Relaxed structures from a DFT study of a Ga vacancy near the interface of Al2O3 on GaN(0001)

They can include metastable forms and reference structures, such as a clean host or a free molecule. Learned potentials proposed many of the starting structures, and made any amorphous part.

A periodic cell (Al52Ga74H4N75O79, charge +4, net moment 1 μB), relaxed in r2SCAN:
284
Lattice="11.4785 0 0 -0.4415 11.47 0 -0.3313 -0.3754 23.6772" pbc="T T T"
N 0.796 10.095 0.04
N 8.742 2.464 0.123
N 2.531 4.019 0.069
N 10.951 4.794 0.128
N 7.858 5.503 0.051
N 6.54 0.178 0.24
N 0.337 1.7 0.192
N 4.744 6.274 0.174
N 6.958 8.559 0.162
N 3.902 9.371 0.19
N 1.685 7.069 0.25
N 10.037 7.838 0.304
N 9.153 10.895 0.296
Ga 5.165 1.493 0.658
Ga 2.161 2.212 0.674
Ga 7.357 3.745 0.672
Ga 4.312 4.479 0.744
Ga 2.549 10.639 0.72
Ga 8.3 0.74 0.847
Ga 10.474 3.021 0.761
Ga 1.224 5.25 0.785
Ga 9.572 6.008 0.799
Ga 6.553 6.755 0.769
Ga 3.479 7.581 0.811
Ga 0.339 8.357 0.809
Ga 5.667 9.835 0.819
Ga 10.965 11.349 0.774
Ga 8.678 9.09 0.883
N 5.194 1.456 2.669
N 2.117 2.226 2.665
N 10.502 2.989 2.726
N 7.399 3.741 2.686
N 4.309 4.507 2.72
N 1.226 5.276 2.74
N 6.53 6.801 2.744
N 2.548 10.641 2.709
N 10.953 11.394 2.739
N 8.291 0.702 2.791
N 9.61 6.023 2.76
N 3.435 7.578 2.763
N 0.349 8.33 2.757
N 8.72 9.103 2.821
N 5.646 9.867 2.775
Ga 3.438 0.966 3.295
Ga 0.361 1.726 3.312
Ga 5.643 3.234 3.317
Ga 2.551 4.002 3.34
Ga 4.764 6.289 3.347
Ga 3.871 9.367 3.344
Ga 0.793 10.11 3.313
Ga 6.511 0.197 3.355
Ga 8.728 2.499 3.356
Ga 10.943 4.766 3.375
Ga 7.839 5.511 3.352
Ga 1.672 7.051 3.371
Ga 10.053 7.807 3.368
Ga 6.953 8.578 3.399
Ga 9.178 10.893 3.368
N 6.53 0.191 5.33
N 3.424 0.968 5.3
N 0.364 1.719 5.311
N 8.747 2.476 5.333
N 5.642 3.24 5.3
N 2.541 4.016 5.32
N 7.846 5.531 5.323
N 4.753 6.318 5.321
N 1.658 7.056 5.336
N 10.057 7.812 5.337
N 0.78 10.094 5.29
N 10.944 4.761 5.352
N 6.961 8.609 5.365
N 3.846 9.38 5.354
N 9.211 10.887 5.371
Ga -0.045 -0.069 5.815
Ga 2.511 10.664 5.801
Ga 8.304 0.691 5.943
Ga 5.201 1.463 5.914
Ga 2.115 2.248 5.937
Ga 7.41 3.749 5.93
Ga 4.318 4.524 5.907
Ga 6.528 6.808 5.94
Ga 3.414 7.572 5.94
Ga 0.336 8.324 5.948
Ga 5.627 9.886 5.947
Ga 10.508 2.979 5.951
Ga 1.221 5.283 5.98
Ga 9.608 6.031 5.958
Ga 8.747 9.087 5.956
N 8.366 0.634 7.919
N 5.168 1.429 7.886
N 2.115 2.266 7.929
N 10.54 2.923 7.94
N 7.423 3.729 7.894
N 4.319 4.538 7.868
N 9.605 6.02 7.932
N 6.536 6.831 7.901
N 3.386 7.591 7.916
N 0.31 8.257 7.898
N 8.765 9.085 7.931
N 5.546 9.9 7.918
N 2.135 10.673 7.94
N 1.209 5.293 7.979
N -0.142 11.237 7.953
N 0.879 10.466 8.331
Ga 6.533 0.195 8.535
Ga 8.743 2.446 8.524
Ga 5.638 3.254 8.474
Ga 7.832 5.53 8.547
Ga 4.767 6.324 8.487
Ga 6.95 8.628 8.506
Ga 3.782 9.347 8.535
Ga 3.421 1.052 8.573
Ga 0.417 1.761 8.633
Ga 2.585 4.057 8.55
Ga 10.91 4.76 8.584
Ga 1.646 7.093 8.608
Ga 10.064 7.79 8.6
Ga 9.247 10.817 8.571
N 5.626 3.268 10.397
N 4.765 6.349 10.415
N 7.005 8.686 10.443
N 6.496 0.254 10.486
N 3.393 0.948 10.511
N 8.738 2.453 10.46
N 2.609 3.993 10.518
N 7.786 5.533 10.516
N 3.814 9.389 10.463
N 9.269 10.872 10.498
N 0.357 1.655 10.61
N 10.88 4.763 10.57
N 1.672 7.067 10.622
N 10.065 7.747 10.577
Ga 7.379 3.719 11.046
Ga 10.441 2.974 11.147
Ga 4.397 4.574 11.075
Ga 1.234 5.189 11.094
Ga 6.503 6.881 11.084
Ga 3.48 7.591 11.132
Ga 8.782 9.109 11.138
Ga 5.686 9.928 11.078
Ga 8.269 0.694 11.158
Ga 5.207 1.564 11.158
Ga 2.141 2.249 11.239
Ga 9.474 5.966 11.313
Ga 2.897 10.743 11.345
Ga 11.205 0.045 11.449
Ga 0.204 7.837 11.534
H 8.437 0.51 12.675
O 7.294 3.285 12.841
O 6.609 7.44 12.824
O 4.789 1.878 12.913
O 4.839 4.752 12.902
O 1.081 5.031 12.906
O 3.939 7.544 12.89
O 9.134 8.943 12.943
O 5.289 10.05 12.864
O -0.066 10.589 12.853
O 1.817 2.416 13.041
O 10.361 2.934 13.052
O 9.012 6.114 13.147
O 2.583 10.812 13.11
O 0.23 7.73 13.358
Al 8.152 7.673 13.702
Al 5.591 3.249 13.763
Al 0.454 3.56 13.812
Al 5.324 8.427 13.842
Al 8.684 2.872 13.895
Al 4.146 6.074 13.88
Al 4.17 10.942 14.026
Al 0.878 6.273 14.243
Al 10.562 9.089 14.204
Al 1.141 11.151 14.308
Al 2.818 2.378 14.546
O 8.618 1.287 14.712
O 2.601 6.085 14.713
O -0.367 5.026 14.798
Al 9.319 5.689 14.942
O 6.987 8.655 14.854
O 0.352 0.779 15.038
O 4.13 3.519 14.987
O 5.145 6.89 15.046
O 4.282 9.447 15.003
O 5.528 0.517 15.061
O 9.634 7.607 15.109
O 3.034 0.693 15.179
O 6.65 2.963 15.222
O 8.911 3.988 15.18
O 0.677 9.643 15.201
O 9.453 10.242 15.212
O 1.358 3.106 15.35
Al 10.107 0.512 15.373
Al 7.03 1.182 15.637
O 7.551 5.954 15.69
Al 7.963 9.662 15.969
Al 6.523 7.337 16.158
Al 7.431 4.214 16.305
O 0.781 6.536 16.319
Al 2.531 6.509 16.428
Al 4.514 0.861 16.569
Al 0.617 1.985 16.637
Al -0.122 5.042 16.595
O 7.274 11.121 16.58
Al 4.318 3.948 16.721
Al 4.085 9.176 16.702
O 10.316 1.516 16.789
O 2.594 8.225 16.813
Al 0.989 9.113 16.871
O 9.801 5.818 16.955
Al 9.601 7.59 17.06
O 7.968 8.284 17.088
O 6.161 1.46 17.251
O 3.796 2.365 17.312
O 5.896 4.522 17.353
O 3.189 5.205 17.394
O 5.329 8.05 17.359
O 10.793 8.853 17.424
O 0.084 3.593 17.523
O 3.982 10.767 17.483
O 8.507 3.83 17.769
O 1.481 1.315 18.029
Al 9.538 2.454 18.044
Al 7.148 0.372 18.121
O 1.55 9.846 18.452
Al 9.06 5.346 18.714
O 8.508 1.185 18.774
Al 3.384 2.345 19.046
O 9.674 7.205 18.988
Al 5.067 7.676 19.083
Al 10.276 9.32 19.106
Al 1.534 -0.022 19.179
Al 5.892 4.649 19.193
O 1.609 6.642 19.32
O 8.681 10.117 19.344
O 5.906 10.786 19.269
O -0.63 11.02 19.297
Al 0.322 3.479 19.399
O 2.158 3.658 19.37
Al 2.902 5.333 19.358
O 4.628 6.005 19.397
O 3.731 8.809 19.409
Al 4.092 10.652 19.391
O 10.583 2.199 19.481
O 10.701 4.96 19.461
O 3.388 0.61 19.599
Al 1.923 8.445 19.633
Al 9.878 0.506 19.699
O 4.858 3.265 19.682
O 7.528 5.208 19.705
Al -0.232 6.672 19.84
O 6.499 8.087 19.943
Al 7.119 9.678 19.876
O 0.096 8.5 20.075
O 1.579 -0.288 21.127
O 0.531 3.631 21.312
O 3.013 5.181 21.285
O 3.964 10.617 21.326
O 9.337 0.634 21.425
O 6.734 2.068 21.366
O 3.412 2.301 21.533
O 5.794 4.78 21.543
O 2.027 8.623 21.458
Al 5.258 2.944 21.574
O 8.955 3.859 21.585
O 10.773 6.326 21.571
O 7.244 9.756 21.645
Al 3.156 0.464 21.666
Al 7.594 5.135 21.653
O 8.014 6.92 21.736
O 4.822 7.646 21.739
Al 2.235 3.662 21.847
O 10.027 9.266 21.755
Al 0.469 9.591 21.758
Al 8.35 2.133 21.907
Al 10.599 4.522 21.918
Al 6.626 8.069 21.892
Al 4.464 5.904 21.983
Al 3.65 8.997 22.006
Al 8.763 10.481 22.15
Al 9.616 7.533 22.154
H -0.022 1.308 22.846
H 6.25 -0.228 22.895
H 1.36 6.72 22.906
N 3.094 0.525 23.648
N 5.262 2.874 23.66

A periodic cell (Al52Ga74H4N75O79, charge +3), relaxed in r2SCAN:
284
Lattice="11.4785 0 0 -0.4415 11.47 0 -0.3313 -0.3754 23.6772" pbc="T T T"
N 7.876 5.492 0.04
N 0.815 10.087 0.032
N 8.758 2.451 0.103
N 2.541 4.008 0.086
N 10.97 4.788 0.139
N 6.559 0.17 0.246
N 0.354 1.696 0.185
N 4.768 6.262 0.178
N 1.706 7.06 0.25
N 6.981 8.551 0.161
N 3.931 9.361 0.216
N 10.056 7.832 0.274
N 9.175 10.898 0.257
Ga 5.183 1.483 0.68
Ga 2.175 2.198 0.698
Ga 7.372 3.735 0.674
Ga 2.565 10.628 0.739
Ga 10.487 3.011 0.772
Ga 4.328 4.47 0.757
Ga 1.24 5.249 0.81
Ga 9.587 6.01 0.805
Ga 6.573 6.75 0.783
Ga 3.497 7.57 0.83
Ga 0.353 8.35 0.812
Ga 5.694 9.828 0.847
Ga 10.981 11.344 0.774
Ga 8.321 0.729 0.851
Ga 8.705 9.092 0.874
N 5.2 1.458 2.675
N 2.123 2.225 2.671
N 10.506 2.989 2.727
N 7.403 3.741 2.68
N 4.317 4.509 2.723
N 6.538 6.807 2.748
N 0.353 8.331 2.746
N 2.551 10.643 2.705
N 10.959 11.397 2.724
N 8.301 0.703 2.787
N 1.232 5.28 2.751
N 9.614 6.03 2.758
N 3.442 7.582 2.769
N 8.73 9.113 2.807
N 5.656 9.872 2.789
Ga 3.441 0.961 3.323
Ga 0.364 1.72 3.335
Ga 5.647 3.234 3.336
Ga 0.795 10.112 3.333
Ga 6.521 0.203 3.378
Ga 8.732 2.498 3.37
Ga 2.555 4.001 3.358
Ga 10.945 4.769 3.386
Ga 7.844 5.514 3.364
Ga 4.768 6.296 3.364
Ga 1.674 7.062 3.389
Ga 10.06 7.819 3.382
Ga 6.967 8.589 3.417
Ga 3.871 9.377 3.37
Ga 9.194 10.9 3.393
N 6.528 0.209 5.347
N 3.418 0.975 5.302
N 0.359 1.725 5.311
N 8.739 2.488 5.34
N 5.635 3.251 5.308
N 2.536 4.027 5.328
N 7.838 5.543 5.327
N 4.749 6.337 5.329
N 1.653 7.075 5.339
N 10.046 7.833 5.337
N 0.77 10.1 5.269
N 10.936 4.774 5.353
N 6.959 8.631 5.377
N 3.836 9.405 5.353
N 9.215 10.909 5.373
Ga -0.029 -0.069 5.896
Ga 5.182 1.473 5.939
Ga 7.402 3.761 5.947
Ga 4.312 4.542 5.919
Ga 2.477 10.676 5.876
Ga 8.308 0.699 5.972
Ga 2.108 2.254 5.955
Ga 10.508 2.985 5.96
Ga 1.214 5.306 5.986
Ga 9.602 6.055 5.964
Ga 6.524 6.83 5.954
Ga 3.405 7.605 5.952
Ga 0.327 8.348 5.99
Ga 8.749 9.118 5.98
Ga 5.608 9.903 5.97
N 5.139 1.452 7.91
N 2.098 2.28 7.941
N 10.524 2.941 7.943
N 7.398 3.753 7.908
N 4.304 4.569 7.873
N 9.588 6.057 7.928
N 6.52 6.867 7.912
N 3.372 7.643 7.921
N 0.305 8.365 7.911
N 5.518 9.929 7.94
N 2.146 10.708 7.893
N -0.177 11.281 7.917
N 8.361 0.653 7.95
N 1.193 5.329 7.975
N 8.756 9.138 7.952
Ga 8.727 2.472 8.534
Ga 5.607 3.274 8.494
Ga 2.559 4.078 8.533
Ga 7.823 5.562 8.544
Ga 4.736 6.368 8.481
Ga 6.94 8.676 8.514
N 0.881 10.535 8.46
Ga 6.515 0.223 8.552
Ga 3.381 1.034 8.611
Ga 0.392 1.746 8.643
Ga 10.889 4.785 8.56
Ga 1.606 7.166 8.583
Ga 10.081 7.842 8.593
Ga 3.72 9.418 8.571
Ga 9.298 10.862 8.619
N 5.58 3.292 10.426
N 4.731 6.388 10.412
N 6.458 0.289 10.504
N 8.703 2.494 10.475
N 2.565 4.061 10.497
N 10.842 4.794 10.542
N 7.78 5.573 10.513
N 6.969 8.738 10.457
N 3.745 9.463 10.524
N 3.328 0.959 10.565
N 0.323 1.698 10.625
N 1.633 7.144 10.602
N 10.054 7.808 10.578
N 9.265 10.933 10.582
Ga 7.345 3.761 11.038
Ga 1.181 5.299 10.993
Ga 6.478 6.916 11.021
Ga 10.425 3 11.124
Ga 4.345 4.616 11.062
Ga 3.44 7.637 11.112
Ga 8.763 9.151 11.129
Ga 5.594 9.971 11.06
Ga 8.247 0.72 11.151
Ga 5.121 1.561 11.163
Ga 2.092 2.318 11.197
Ga 9.496 6.048 11.268
Ga 2.507 10.697 11.327
Ga 0.264 8.244 11.397
O 0.695 10.114 11.429
Ga 11.308 0.028 11.502
H 8.318 0.61 12.684
O 1.021 5.108 12.819
O 6.549 7.399 12.788
O 7.25 3.386 12.857
O 4.695 4.767 12.922
O 3.857 7.557 12.909
O 5.371 10.02 12.9
O 4.783 1.896 12.951
O 1.772 2.557 13.013
O 9.124 8.964 12.981
O 10.325 3.009 13.06
O 9.002 6.146 13.152
O 0.187 7.885 13.314
O 2.597 10.943 13.255
O -0.059 0.112 13.546
Al 8.089 7.656 13.612
Al 5.547 3.303 13.744
Al 0.402 3.687 13.764
Al 5.308 8.358 13.827
Al 8.644 2.897 13.862
Al 3.998 6.086 13.908
Al 0.814 6.377 14.012
Al 4.251 10.867 13.986
Al 10.468 8.95 14.344
Al 1.14 11.152 14.296
Al 2.73 2.497 14.501
O 8.573 1.288 14.71
O -0.36 5.222 14.813
O 2.421 6.181 14.762
O 6.989 8.534 14.843
Al 10.138 0.419 14.913
Al 9.28 5.704 14.945
O 4.086 3.543 15.02
O 5.088 6.831 15.04
O 4.331 9.427 15.021
O 5.223 0.604 15.152
O 6.62 2.929 15.203
O 8.957 3.968 15.171
O 9.656 7.557 15.204
O 0.593 9.738 15.236
O 9.402 10.195 15.245
O 1.289 3.285 15.315
O 2.19 0.97 15.388
Al 6.934 1.144 15.564
O 7.516 5.865 15.687
Al 7.924 9.571 15.96
Al 6.496 7.249 16.145
O 10.81 1.341 16.282
Al 7.468 4.124 16.316
O 7.008 10.967 16.385
Al 2.42 6.486 16.516
Al 0.992 2.002 16.625
Al -0.164 5.001 16.615
Al 4.351 3.954 16.745
Al 4.084 9.142 16.711
Al 4.66 0.879 16.828
O 2.554 8.24 16.764
O 0.739 6.434 16.854
Al 0.971 9.146 16.912
O 9.714 5.744 17.023
O 7.95 8.222 17.108
Al 9.607 7.541 17.168
O 6.283 1.453 17.29
O 3.815 2.353 17.344
O 5.314 7.995 17.349
O 5.947 4.45 17.387
O 3.248 5.21 17.398
O 10.782 8.878 17.419
O -0.007 3.451 17.461
O 4.023 10.736 17.529
Al 9.875 2.306 17.678
O 8.609 3.586 17.694
Al 7.289 0.25 17.996
O 1.584 1.414 18.228
O 8.839 0.932 18.252
O 1.598 9.852 18.464
Al 9.086 5.072 18.673
O 9.768 7.291 19.031
Al 3.31 2.319 19.092
Al 5.095 7.644 19.08
Al 10.306 9.248 19.146
Al 5.905 4.606 19.229
O 6.007 10.794 19.242
Al 1.58 -0.053 19.253
O 2.132 3.699 19.334
O 8.715 10.079 19.347
O -0.576 10.972 19.3
O 10.597 2.129 19.363
Al 0.321 3.422 19.409
O 10.752 4.928 19.405
Al 2.94 5.322 19.388
O 4.666 5.98 19.412
O 1.702 6.646 19.424
O 3.784 8.803 19.408
Al 4.184 10.631 19.445
Al 9.916 0.461 19.599
O 3.481 0.571 19.624
O 4.82 3.252 19.691
O 7.584 5.105 19.662
Al 1.983 8.441 19.67
Al -0.171 6.649 19.811
O 6.525 8.057 19.935
Al 7.162 9.635 19.876
O 0.181 8.499 20.106
O 1.631 -0.302 21.141
O 9.301 0.624 21.314
O 6.759 2.09 21.314
O 0.533 3.578 21.311
O 3.055 5.128 21.307
O 4.043 10.599 21.357
O 3.387 2.279 21.51
O 5.832 4.772 21.507
O 10.802 6.29 21.542
O 2.093 8.639 21.486
Al 5.265 2.934 21.569
O 8.997 3.841 21.573
O 7.266 9.729 21.637
Al 3.204 0.44 21.696
Al 7.632 5.109 21.659
O 8.038 6.892 21.71
O 4.854 7.625 21.743
O 10.047 9.252 21.719
Al 0.509 9.568 21.767
Al 8.368 2.122 21.892
Al 2.236 3.641 21.884
Al 10.629 4.505 21.947
Al 6.654 8.045 21.905
Al 4.494 5.883 21.996
Al 9.646 7.511 22.122
Al 3.705 8.984 22.051
Al 8.786 10.479 22.11
H 0.006 1.314 22.84
H 6.261 -0.245 22.902
H 1.386 6.705 22.906
N 5.273 2.863 23.639
N 3.118 0.515 23.654

A periodic cell (Al52Ga74H4N75O79, charge +3), relaxed in r2SCAN:
284
Lattice="11.4785 0 0 -0.4415 11.47 0 -0.3313 -0.3754 23.6772" pbc="T T T"
N 7.864 5.502 0.041
N 0.805 10.092 0.036
N 8.747 2.465 0.113
N 2.534 4.011 0.066
N 10.958 4.792 0.144
N 6.968 8.558 0.146
N 6.546 0.18 0.223
N 0.341 1.703 0.18
N 4.758 6.269 0.184
N 1.695 7.06 0.24
N 3.922 9.357 0.181
N 10.039 7.842 0.286
N 9.158 10.911 0.258
Ga 5.172 1.492 0.662
Ga 2.166 2.204 0.681
Ga 7.359 3.748 0.674
Ga 4.316 4.472 0.747
Ga 2.574 10.636 0.702
Ga 8.3 0.741 0.841
Ga 10.478 3.017 0.773
Ga 1.235 5.247 0.797
Ga 9.574 6.014 0.8
Ga 6.563 6.759 0.776
Ga 3.485 7.576 0.817
Ga 0.345 8.347 0.797
Ga 5.679 9.837 0.815
Ga 10.967 11.353 0.762
Ga 8.684 9.104 0.863
N 2.586 10.652 2.648
N 5.198 1.468 2.652
N 2.112 2.225 2.661
N 10.5 2.992 2.733
N 7.396 3.752 2.678
N 4.306 4.507 2.715
N 1.226 5.283 2.75
N 6.528 6.806 2.741
N 0.349 8.329 2.732
N 10.951 11.397 2.717
N 8.287 0.71 2.777
N 9.606 6.033 2.755
N 3.431 7.579 2.759
N 8.715 9.114 2.796
N 5.656 9.876 2.753
Ga 0.845 10.124 3.249
Ga 3.444 0.961 3.309
Ga 0.359 1.721 3.321
Ga 5.641 3.236 3.327
Ga 2.549 3.998 3.347
Ga 10.047 7.826 3.349
Ga 6.503 0.203 3.36
Ga 8.718 2.504 3.36
Ga 10.937 4.775 3.377
Ga 7.837 5.52 3.361
Ga 4.758 6.292 3.351
Ga 1.669 7.065 3.374
Ga 6.948 8.591 3.397
Ga 3.88 9.378 3.35
Ga 9.171 10.9 3.361
N 0.882 10.122 5.15
N 6.512 0.205 5.323
N 3.431 0.982 5.261
N 0.341 1.698 5.335
N 8.722 2.495 5.327
N 5.638 3.261 5.297
N 2.52 4.024 5.321
N 10.928 4.778 5.349
N 7.846 5.553 5.329
N 4.738 6.321 5.32
N 10.043 7.851 5.321
N 3.876 9.373 5.3
N 1.632 7.092 5.369
N 6.948 8.618 5.351
N 9.194 10.899 5.358
Ga -0.45 11.326 5.712
Ga 0.328 8.43 5.825
Ga 8.276 0.711 5.946
Ga 5.176 1.482 5.94
Ga 2.119 2.226 5.931
Ga 7.394 3.773 5.948
Ga 4.304 4.529 5.912
Ga 6.512 6.825 5.938
Ga 3.418 7.612 5.93
Ga 10.483 2.987 5.95
Ga 1.205 5.301 5.965
Ga 9.607 6.073 5.955
Ga 8.709 9.112 5.958
Ga 5.612 9.899 5.97
Ga 2.578 10.67 5.963
N -0.14 10.389 7.628
N -0.088 9.118 7.73
N 2.562 10.706 7.844
N 8.217 0.727 7.917
N 5.135 1.527 7.896
N 2.062 2.235 7.899
N 10.47 3.001 7.918
N 7.4 3.802 7.913
N 4.28 4.555 7.869
N 9.628 6.15 7.936
N 6.508 6.842 7.9
N 3.389 7.628 7.91
N 8.639 9.132 7.935
N 5.58 9.913 7.937
N 1.172 5.329 7.967
Ga 3.368 0.914 8.542
Ga 8.691 2.498 8.546
Ga 5.609 3.28 8.504
Ga 2.556 3.992 8.521
Ga 4.758 6.325 8.488
Ga 6.871 8.633 8.541
Ga 3.75 9.464 8.536
Ga 6.407 0.252 8.559
Ga 0.329 1.77 8.557
Ga 10.858 4.803 8.587
Ga 7.833 5.584 8.557
N 10.901 11.227 8.575
Ga 1.855 6.929 8.708
Ga 9.942 7.924 8.668
Ga 8.881 10.865 8.676
N 5.57 3.277 10.442
N 4.729 6.358 10.418
N 6.384 0.292 10.531
N 3.3 0.929 10.539
N 0.288 1.715 10.526
N 8.68 2.474 10.484
N 2.55 4.026 10.476
N 7.786 5.562 10.526
N 6.938 8.686 10.484
N 3.757 9.418 10.513
N 10.824 4.769 10.558
N 1.636 7.093 10.617
N 10.029 7.819 10.604
N 9.033 10.904 10.61
Ga -0.143 -0.149 10.659
Ga 1.162 5.219 11.036
Ga 2.055 2.252 11.144
Ga 7.336 3.748 11.051
Ga 4.328 4.588 11.07
Ga 6.473 6.88 11.079
Ga 3.479 7.636 11.144
Ga 5.573 9.948 11.056
Ga 8.149 0.744 11.244
Ga 5.032 1.565 11.184
Ga 10.405 2.948 11.157
Ga 8.693 9.134 11.229
O 0.68 10.061 11.217
Ga 9.494 6.02 11.309
Ga 2.513 10.66 11.287
Ga 0.25 8.209 11.419
H 8.148 0.707 12.774
O 6.629 7.348 12.846
O 1.821 2.506 12.949
O 7.26 3.359 12.865
O 4.758 4.79 12.903
O 1.03 5.034 12.85
O 3.908 7.518 12.925
O 5.406 9.949 12.891
O 4.59 2.028 12.983
O 9.155 8.962 13.039
O 10.346 2.995 13.076
O 9.084 6.123 13.184
O 2.609 10.774 13.191
O 0.215 7.847 13.296
Al 8.165 7.629 13.711
Al 5.576 3.335 13.762
Al 0.491 3.53 13.779
Al 5.366 8.324 13.844
Al 8.663 2.867 13.903
Al 4.044 6.051 13.926
Al 0.842 6.334 14.013
Al 4.258 10.777 13.961
O 0.171 0.236 14.068
Al 2.954 2.335 14.331
Al 10.517 8.994 14.407
Al 1.304 11.056 14.461
O 8.648 1.283 14.794
O 2.456 6.149 14.756
O -0.249 5.187 14.909
O 7.005 8.545 14.878
O 5.394 0.538 14.99
O 4.125 3.579 15.009
Al 9.361 5.678 14.987
O 4.36 9.378 15.022
Al 10.245 0.455 15.112
O 5.109 6.799 15.081
O 6.67 2.939 15.192
O 8.973 3.973 15.187
O 9.653 7.567 15.205
O 2.857 0.753 15.334
O 1.393 2.961 15.254
O 0.684 9.56 15.295
O 9.435 10.204 15.345
Al 6.966 1.129 15.568
O 7.562 5.899 15.705
Al 7.924 9.603 16
Al 6.511 7.259 16.18
Al 7.461 4.162 16.308
O 10.722 1.502 16.505
Al 2.524 6.53 16.482
O 7.042 10.993 16.469
Al 4.455 0.858 16.563
Al 4.324 3.948 16.741
Al -0.072 5.219 16.7
Al 4.145 9.175 16.723
Al 0.898 2.208 16.785
O 0.783 6.749 16.752
O 2.688 8.227 16.832
Al 0.963 8.847 16.938
O 9.771 5.792 17.011
O 7.927 8.242 17.142
O 6.134 1.448 17.196
Al 9.551 7.564 17.194
O 3.777 2.375 17.33
O 5.922 4.483 17.367
O 3.181 5.194 17.403
O 5.348 8.015 17.38
O 0.241 3.714 17.523
O 10.726 8.859 17.477
O 4 10.766 17.492
O 8.582 3.715 17.727
Al 9.679 2.342 17.765
Al 7.13 0.325 18.017
O 1.58 1.42 18.218
O 8.658 1.027 18.414
O 1.538 9.777 18.465
Al 9.082 5.232 18.73
O 9.671 7.149 19.047
Al 3.338 2.311 19.069
Al 5.083 7.655 19.099
Al 10.319 9.351 19.147
Al 1.585 -0.069 19.215
Al 5.894 4.613 19.207
O 10.583 2.192 19.312
O 5.954 10.801 19.261
O -0.593 11.048 19.285
Al 0.329 3.47 19.433
O 2.163 3.676 19.431
Al 2.921 5.326 19.401
O 4.644 5.983 19.398
O 1.645 6.631 19.415
O 3.762 8.805 19.435
O 8.717 10.11 19.374
Al 4.143 10.638 19.413
O 10.729 4.935 19.48
Al 9.883 0.511 19.616
O 3.437 0.562 19.62
O 4.842 3.243 19.686
O 7.546 5.138 19.688
Al 1.952 8.429 19.675
Al -0.22 6.656 19.865
O 6.519 8.081 19.941
Al 7.146 9.667 19.867
O 0.11 8.484 20.106
O 1.609 -0.317 21.129
O 9.319 0.659 21.338
O 6.749 2.077 21.328
O 0.512 3.572 21.33
O 3.035 5.162 21.317
O 4.012 10.601 21.346
O 3.407 2.278 21.517
O 5.808 4.772 21.527
O 2.052 8.62 21.482
Al 5.261 2.933 21.568
O 8.973 3.854 21.583
O 10.787 6.308 21.589
O 7.254 9.755 21.633
Al 3.186 0.442 21.677
Al 7.606 5.124 21.657
O 8.024 6.907 21.717
O 4.843 7.623 21.728
O 10.034 9.273 21.741
Al 2.237 3.64 21.846
Al 0.487 9.575 21.78
Al 8.354 2.14 21.905
Al 10.609 4.511 21.946
Al 6.642 8.064 21.889
Al 4.484 5.888 22.006
Al 3.682 8.98 22.012
Al 9.622 7.531 22.139
Al 8.772 10.501 22.11
H -0.014 1.328 22.835
H 6.251 -0.228 22.879
H 1.378 6.7 22.897
N 3.105 0.525 23.634
N 5.268 2.872 23.64
